Relaxed crystal structures

Zr12Al3N4 (Pmm2), relaxed in r2SCAN:
{"group": "Pmm2", "cell": {"a": 3.344, "b": 8.872, "c": 11.522}, "sites": [["Zr", "1a", 0, 0, 0.043], ["Zr", "1c", 0.5, 0, 0.5575], ["Zr", "1b", 0, 0.5, 0.9436], ["Zr", "1d", 0.5, 0.5, 0.4437], ["Zr", "2g", 0, 0.2001, 0.3691], ["Zr", "2h", 0.5, 0.1944, 0.861], ["Zr", "2g", 0, 0.3024, 0.617], ["Zr", "2h", 0.5, 0.2947, 0.1155], ["Al", "1c", 0.5, 0, 0.2387], ["Al", "1b", 0, 0.5, 0.2442], ["Al", "1d", 0.5, 0.5, 0.7509], ["N", "2g", 0, 0.2459, -0.0135], ["N", "2h", 0.5, 0.2494, 0.4941]]}

Zr4AlBi2N2 (P63/mmc), relaxed in r2SCAN:
{"group": "P6_3/mmc", "cell": {"a": 3.32, "c": 37.001}, "sites": [["Bi", "4f", "1/3", "2/3", 0.053], ["Zr", "4f", "2/3", "1/3", 0.1206], ["N", "4e", 0, 0, 0.154], ["Zr", "4f", "1/3", "2/3", 0.1881], ["Al", "2d", "2/3", "1/3", 0.25]]}

Zr4AlPb2N2 (P63/mmc), relaxed in r2SCAN:
{"group": "P6_3/mmc", "cell": {"a": 3.297, "c": 37.399}, "sites": [["Pb", "4f", "1/3", "2/3", 0.05], ["Zr", "4f", "2/3", "1/3", 0.1219], ["N", "4e", 0, 0, 0.1547], ["Zr", "4f", "1/3", "2/3", 0.1887], ["Al", "2d", "2/3", "1/3", 0.25]]}

Zr8AgAl2Pb4N4 (Pm), relaxed in r2SCAN:
{"group": "Pm", "cell": {"a": 5.728, "b": 3.302, "c": 19.504, "beta": 96.29}, "sites": [["Al", "1a", 0, 0, 0], ["Al", "1b", 0.5021, 0.5, 0], ["Zr", "1a", 0.3783, 0, 0.1182], ["Zr", "1b", 0.8784, 0.5, 0.1181], ["N", "1a", 0.7361, 0, 0.1836], ["N", "1b", 0.236, 0.5, 0.1839], ["Zr", "1a", 0.0928, 0, 0.2473], ["Zr", "1b", 0.5936, 0.5, 0.2467], ["Pb", "1a", 0.4702, 0, 0.3805], ["Pb", "1b", 0.979, 0.5, 0.3831], ["Ag", "1a", 0.8198, 0, 0.5016], ["Pb", "1a", 0.1965, 0, 0.6172], ["Pb", "1b", 0.6876, 0.5, 0.62], ["Zr", "1a", 0.9105, 0, 0.7535], ["Zr", "1b", 0.4077, 0.5, 0.7524], ["N", "1a", 0.599, 0, 0.8164], ["N", "1b", 0.1, 0.5, 0.8165], ["Zr", "1a", 0.2907, 0, 0.882], ["Zr", "1b", 0.7905, 0.5, 0.8819]]}

Zr8AgAl2Bi4N4 (Pm), relaxed in r2SCAN:
{"group": "Pm", "cell": {"a": 5.769, "b": 3.32, "c": 19.463, "beta": 96.71}, "sites": [["Al", "1a", 0, 0, 0], ["Al", "1b", 0.4997, 0.5, 0.0001], ["Zr", "1a", 0.3807, 0, 0.1192], ["Zr", "1b", 0.8792, 0.5, 0.1185], ["N", "1a", 0.7394, 0, 0.1833], ["N", "1b", 0.2374, 0.5, 0.1827], ["Zr", "1a", 0.097, 0, 0.2471], ["Zr", "1b", 0.5974, 0.5, 0.2492], ["Bi", "1a", 0.4771, 0, 0.3777], ["Bi", "1b", 0.9837, 0.5, 0.3773], ["Ag", "1a", 0.8405, 0, 0.5004], ["Bi", "1a", 0.1925, 0, 0.6237], ["Bi", "1b", 0.6831, 0.5, 0.6225], ["Zr", "1a", 0.9003, 0, 0.7515], ["Zr", "1b", 0.4022, 0.5, 0.7526], ["N", "1a", 0.5934, 0, 0.8174], ["N", "1b", 0.0945, 0.5, 0.8167], ["Zr", "1a", 0.2859, 0, 0.8813], ["Zr", "1b", 0.7864, 0.5, 0.8812]]}

NaZr8Al2Bi4N4 (Pm), relaxed in r2SCAN:
{"group": "Pm", "cell": {"a": 5.752, "b": 3.342, "c": 19.88, "beta": 95.2}, "sites": [["Al", "1a", 0, 0, 0], ["Al", "1b", 0.501, 0.5, 0], ["Zr", "1a", 0.3716, 0, 0.1159], ["Zr", "1b", 0.8714, 0.5, 0.1159], ["N", "1a", 0.7247, 0, 0.1788], ["N", "1b", 0.2235, 0.5, 0.1785], ["Zr", "1a", 0.078, 0, 0.2418], ["Zr", "1b", 0.5763, 0.5, 0.2416], ["Bi", "1a", 0.4497, 0, 0.3668], ["Bi", "1b", 0.951, 0.5, 0.3655], ["Na", "1a", 0.8378, 0, 0.5007], ["Bi", "1a", 0.2226, 0, 0.6333], ["Bi", "1b", 0.7191, 0.5, 0.6346], ["Zr", "1a", 0.9256, 0, 0.7584], ["Zr", "1b", 0.4251, 0.5, 0.7582], ["N", "1a", 0.6114, 0, 0.8215], ["N", "1b", 0.1123, 0.5, 0.8214], ["Zr", "1a", 0.2986, 0, 0.8842], ["Zr", "1b", 0.7983, 0.5, 0.8841]]}

NaZr8Al2Sn4N4 (Pm), relaxed in r2SCAN:
{"group": "Pm", "cell": {"a": 5.666, "b": 3.281, "c": 20.074, "beta": 95.11}, "sites": [["Al", "1a", 0, 0, 0], ["Al", "1b", 0.5007, 0.5, 0], ["Zr", "1a", 0.3705, 0, 0.1149], ["Zr", "1b", 0.8705, 0.5, 0.1149], ["N", "1a", 0.7242, 0, 0.1791], ["N", "1b", 0.2241, 0.5, 0.1791], ["Zr", "1a", 0.0775, 0, 0.2415], ["Zr", "1b", 0.5772, 0.5, 0.241], ["Sn", "1a", 0.4471, 0, 0.368], ["Sn", "1b", 0.9534, 0.5, 0.367], ["Na", "1a", 0.8354, 0, 0.5006], ["Sn", "1a", 0.2225, 0, 0.6316], ["Sn", "1b", 0.7147, 0.5, 0.6334], ["Zr", "1a", 0.9263, 0, 0.7587], ["Zr", "1b", 0.4247, 0.5, 0.7587], ["N", "1a", 0.6114, 0, 0.8208], ["N", "1b", 0.1115, 0.5, 0.821], ["Zr", "1a", 0.2981, 0, 0.8851], ["Zr", "1b", 0.7983, 0.5, 0.885]]}

Zr8AgAl2Pb4N4 (Pmm2), relaxed in r2SCAN:
{"group": "Pmm2", "cell": {"a": 3.297, "b": 19.474, "c": 5.729}, "sites": [["Al", "1a", 0, 0, 0], ["Al", "1c", 0.5, 0, 0.5033], ["Zr", "2g", 0, 0.1176, 0.3342], ["Zr", "2h", 0.5, 0.1175, 0.8341], ["N", "2g", 0, 0.1828, 0.667], ["N", "2h", 0.5, 0.1829, 0.168], ["Zr", "2g", 0, 0.2457, 0.0009], ["Zr", "2h", 0.5, 0.2465, 0.5001], ["Pb", "2g", 0, 0.3797, 0.3421], ["Pb", "2h", 0.5, 0.3808, 0.8319], ["Ag", "1b", 0, 0.5, 0.0401]]}

Zr8AgAl2Pb4N4 (Pm), relaxed in PBEsol:
{"group": "Pm", "cell": {"a": 5.682, "b": 3.276, "c": 19.299, "beta": 96.28}, "sites": [["Al", "1a", 0, 0, 0], ["Al", "1b", 0.5023, 0.5, 0.0001], ["Zr", "1a", 0.3787, 0, 0.1192], ["Zr", "1b", 0.8789, 0.5, 0.1192], ["N", "1a", 0.7362, 0, 0.1842], ["N", "1b", 0.2359, 0.5, 0.1845], ["Zr", "1a", 0.0925, 0, 0.2479], ["Zr", "1b", 0.5934, 0.5, 0.2474], ["Pb", "1a", 0.47, 0, 0.3815], ["Pb", "1b", 0.9801, 0.5, 0.3853], ["Ag", "1a", 0.8177, 0, 0.5018], ["Pb", "1a", 0.1966, 0, 0.6155], ["Pb", "1b", 0.6873, 0.5, 0.6188], ["Zr", "1a", 0.9106, 0, 0.7528], ["Zr", "1b", 0.4077, 0.5, 0.7515], ["N", "1a", 0.5991, 0, 0.8158], ["N", "1b", 0.1002, 0.5, 0.8159], ["Zr", "1a", 0.2907, 0, 0.8809], ["Zr", "1b", 0.7905, 0.5, 0.8809]]}

Zr8AuAl2Pb4N4 (Pm), relaxed in PBEsol:
{"group": "Pm", "cell": {"a": 5.668, "b": 3.288, "c": 19.33, "beta": 98.56}, "sites": [["Al", "1a", 0, 0, 0], ["Al", "1b", 0.501, 0.5, 0.0001], ["Zr", "1a", 0.3962, 0, 0.1199], ["Zr", "1b", 0.8964, 0.5, 0.1196], ["N", "1a", 0.7624, 0, 0.1844], ["N", "1b", 0.2625, 0.5, 0.1852], ["Zr", "1a", 0.1259, 0, 0.2489], ["Zr", "1b", 0.6307, 0.5, 0.2484], ["Pb", "1a", 0.5159, 0, 0.3786], ["Pb", "1b", 1.0327, 0.5, 0.391], ["Au", "1a", 0.8346, 0, 0.5006], ["Pb", "1a", 0.1612, 0, 0.6207], ["Pb", "1b", 0.6415, 0.5, 0.6104], ["Zr", "1a", 0.8745, 0, 0.7515], ["Zr", "1b", 0.3771, 0.5, 0.7511], ["N", "1a", 0.5739, 0, 0.8159], ["N", "1b", 0.0756, 0.5, 0.8149], ["Zr", "1a", 0.2742, 0, 0.8804], ["Zr", "1b", 0.7749, 0.5, 0.8805]]}

HfZr7AgAl2Pb4N4 (Pm), relaxed in r2SCAN:
{"group": "Pm", "cell": {"a": 5.716, "b": 3.294, "c": 19.494, "beta": 96.24}, "sites": [["Al", "1a", 0, 0, 0], ["Al", "1b", 0.4863, 0.5, 0.0004], ["Hf", "1a", 0.3704, 0, 0.1182], ["Zr", "1b", 0.8694, 0.5, 0.1167], ["N", "1a", 0.7223, 0, 0.1816], ["N", "1b", 0.2311, 0.5, 0.1812], ["Zr", "1a", 0.0827, 0, 0.2457], ["Zr", "1b", 0.5855, 0.5, 0.2462], ["Pb", "1a", 0.4605, 0, 0.3795], ["Pb", "1b", 0.9704, 0.5, 0.3822], ["Ag", "1a", 0.8105, 0, 0.5009], ["Pb", "1a", 0.1882, 0, 0.6166], ["Pb", "1b", 0.6797, 0.5, 0.6196], ["Zr", "1a", 0.9028, 0, 0.7532], ["Zr", "1b", 0.4006, 0.5, 0.7521], ["N", "1a", 0.5924, 0, 0.8165], ["N", "1b", 0.0916, 0.5, 0.8163], ["Zr", "1a", 0.283, 0, 0.8816], ["Zr", "1b", 0.7832, 0.5, 0.8827]]}

NaZr8In4Al2N4 (Pmm2), relaxed in PBEsol:
{"group": "Pmm2", "cell": {"a": 3.229, "b": 19.964, "c": 5.585}, "sites": [["Al", "1a", 0, 0, 0], ["Al", "1c", 0.5, 0, 0.5004], ["Zr", "2g", 0, 0.1159, 0.3333], ["Zr", "2h", 0.5, 0.1157, 0.8332], ["N", "2g", 0, 0.1787, 0.6666], ["N", "2h", 0.5, 0.1787, 0.1674], ["Zr", "2g", 0, 0.2412, 0.0008], ["Zr", "2h", 0.5, 0.2421, 0.5009], ["In", "2g", 0, 0.3679, 0.3337], ["In", "2h", 0.5, 0.367, 0.8303], ["Na", "1b", 0, 0.5, -0.0388]]}

MgZr8Al2Pb4N4 (Pm), relaxed in PBEsol:
{"group": "Pm", "cell": {"a": 5.674, "b": 3.278, "c": 19.375, "beta": 95.94}, "sites": [["Al", "1a", 0, 0, 0], ["Al", "1b", 0.499, 0.5, 0], ["Zr", "1a", 0.375, 0, 0.1193], ["Zr", "1b", 0.8745, 0.5, 0.1192], ["N", "1a", 0.7318, 0, 0.1837], ["N", "1b", 0.2303, 0.5, 0.1835], ["Zr", "1a", 0.0879, 0, 0.248], ["Zr", "1b", 0.5865, 0.5, 0.2476], ["Pb", "1a", 0.4614, 0, 0.381], ["Pb", "1b", 0.9675, 0.5, 0.3784], ["Mg", "1a", 0.8336, 0, 0.501], ["Pb", "1a", 0.2047, 0, 0.6192], ["Pb", "1b", 0.6954, 0.5, 0.6221], ["Zr", "1a", 0.913, 0, 0.7525], ["Zr", "1b", 0.4115, 0.5, 0.752], ["N", "1a", 0.6014, 0, 0.8164], ["N", "1b", 0.1016, 0.5, 0.8166], ["Zr", "1a", 0.2908, 0, 0.8808], ["Zr", "1b", 0.7905, 0.5, 0.8809]]}

YZr8Al2Pb4N4 (Pm), relaxed in PBEsol:
{"group": "Pm", "cell": {"a": 5.669, "b": 3.296, "c": 19.666, "beta": 95.13}, "sites": [["Al", "1a", 0, 0, 0], ["Al", "1b", 0.5002, 0.5, 0.0001], ["Zr", "1a", 0.3705, 0, 0.1166], ["Zr", "1b", 0.8707, 0.5, 0.1171], ["N", "1a", 0.7241, 0, 0.1804], ["N", "1b", 0.2235, 0.5, 0.18], ["Zr", "1a", 0.079, 0, 0.2435], ["Zr", "1b", 0.5755, 0.5, 0.2422], ["Pb", "1a", 0.4438, 0, 0.3755], ["Pb", "1b", 0.9499, 0.5, 0.3684], ["Y", "1a", 0.8396, 0, 0.4998], ["Pb", "1a", 0.2249, 0, 0.6257], ["Pb", "1b", 0.7186, 0.5, 0.631], ["Zr", "1a", 0.9275, 0, 0.7573], ["Zr", "1b", 0.4251, 0.5, 0.7571], ["N", "1a", 0.612, 0, 0.8196], ["N", "1b", 0.1122, 0.5, 0.8202], ["Zr", "1a", 0.2985, 0, 0.8834], ["Zr", "1b", 0.7981, 0.5, 0.8831]]}

MgZr7TaAl2Pb4N4 (Pm), relaxed in r2SCAN:
{"group": "Pm", "cell": {"a": 5.679, "b": 3.277, "c": 19.407, "beta": 96.02}, "sites": [["Al", "1a", 0, 0, 0], ["Al", "1b", 0.4504, 0.5, 0.0022], ["Ta", "1a", 0.3495, 0, 0.1182], ["Zr", "1b", 0.8461, 0.5, 0.1132], ["N", "1a", 0.7001, 0, 0.179], ["N", "1b", 0.2062, 0.5, 0.1778], ["Zr", "1a", 0.0596, 0, 0.2444], ["Zr", "1b", 0.5592, 0.5, 0.2445], ["Pb", "1a", 0.4355, 0, 0.378], ["Pb", "1b", 0.9403, 0.5, 0.3754], ["Mg", "1a", 0.8078, 0, 0.4986], ["Pb", "1a", 0.1807, 0, 0.6168], ["Pb", "1b", 0.6717, 0.5, 0.6196], ["Zr", "1a", 0.8884, 0, 0.7508], ["Zr", "1b", 0.3888, 0.5, 0.75], ["N", "1a", 0.5817, 0, 0.8162], ["N", "1b", 0.0759, 0.5, 0.816], ["Zr", "1a", 0.2682, 0, 0.8797], ["Zr", "1b", 0.7691, 0.5, 0.8842]]}

MgZr8Al2Pb3SnN4 (Pm), relaxed in r2SCAN:
{"group": "Pm", "cell": {"a": 5.713, "b": 3.303, "c": 19.318, "beta": 95.34}, "sites": [["Al", "1a", 0, 0, 0], ["Al", "1b", 0.4993, 0.5, 0.0001], ["Zr", "1a", 0.3701, 0, 0.1192], ["Zr", "1b", 0.8701, 0.5, 0.1192], ["N", "1a", 0.7256, 0, 0.1853], ["N", "1b", 0.2235, 0.5, 0.1849], ["Zr", "1a", 0.0802, 0, 0.2507], ["Zr", "1b", 0.5777, 0.5, 0.2492], ["Pb", "1a", 0.4467, 0, 0.3851], ["Sn", "1b", 0.9481, 0.5, 0.3753], ["Mg", "1a", 0.8572, 0, 0.4974], ["Pb", "1a", 0.2181, 0, 0.6169], ["Pb", "1b", 0.7091, 0.5, 0.619], ["Zr", "1a", 0.9234, 0, 0.7508], ["Zr", "1b", 0.4208, 0.5, 0.7498], ["N", "1a", 0.6085, 0, 0.8149], ["N", "1b", 0.1089, 0.5, 0.8151], ["Zr", "1a", 0.2959, 0, 0.8807], ["Zr", "1b", 0.7956, 0.5, 0.8808]]}

MgZr8Al2Pb3SnN4 (P3m1), relaxed in r2SCAN:
{"group": "P3m1", "cell": {"a": 3.297, "c": 37.93}, "sites": [["Sn", "1a", 0, 0, 0.0001], ["Zr", "1b", "1/3", "2/3", 0.0633], ["N", "1c", "2/3", "1/3", 0.0969], ["Zr", "1a", 0, 0, 0.1298], ["Al", "1b", "1/3", "2/3", 0.1905], ["Zr", "1a", 0, 0, 0.2511], ["N", "1c", "2/3", "1/3", 0.2842], ["Zr", "1b", "1/3", "2/3", 0.3175], ["Pb", "1a", 0, 0, 0.3845], ["Mg", "1b", "1/3", "2/3", 0.4525], ["Pb", "1c", "2/3", "1/3", 0.5202], ["Pb", "1a", 0, 0, 0.6132], ["Zr", "1b", "1/3", "2/3", 0.6834], ["N", "1c", "2/3", "1/3", 0.7157], ["Zr", "1a", 0, 0, 0.7492], ["Al", "1b", "1/3", "2/3", 0.8097], ["Zr", "1a", 0, 0, 0.8702], ["N", "1c", "2/3", "1/3", 0.9032], ["Zr", "1b", "1/3", "2/3", 0.9368]]}

MgZr8Al2Pb3SnN4 (Pmn21), relaxed in r2SCAN:
{"group": "Pmn2_1", "cell": {"a": 3.292, "b": 38.285, "c": 5.694}, "sites": [["Sn", "2a", 0, 0, -0.0005], ["Zr", "2a", 0, 0.0628, 0.3324], ["N", "2a", 0, 0.0963, 0.6661], ["Zr", "2a", 0, 0.129, 0], ["Al", "2a", 0, 0.1891, 0.3333], ["Zr", "2a", 0, 0.2492, 0], ["N", "2a", 0, 0.2823, 0.6664], ["Zr", "2a", 0, 0.3154, 0.3338], ["Pb", "2a", 0, 0.3822, 0.0042], ["Mg", "2a", 0, 0.4465, 0.6974], ["Pb", "2a", 0, 0.4844, 0.2094], ["Pb", "2a", 0, 0.6174, 0], ["Zr", "2a", 0, 0.6853, 0.3335], ["N", "2a", 0, 0.7176, 0.6673], ["Zr", "2a", 0, 0.7507, -0.0004], ["Al", "2a", 0, 0.8109, 0.3335], ["Zr", "2a", 0, 0.871, -0.0002], ["N", "2a", 0, 0.9037, 0.6661], ["Zr", "2a", 0, 0.9372, 0.3324]]}
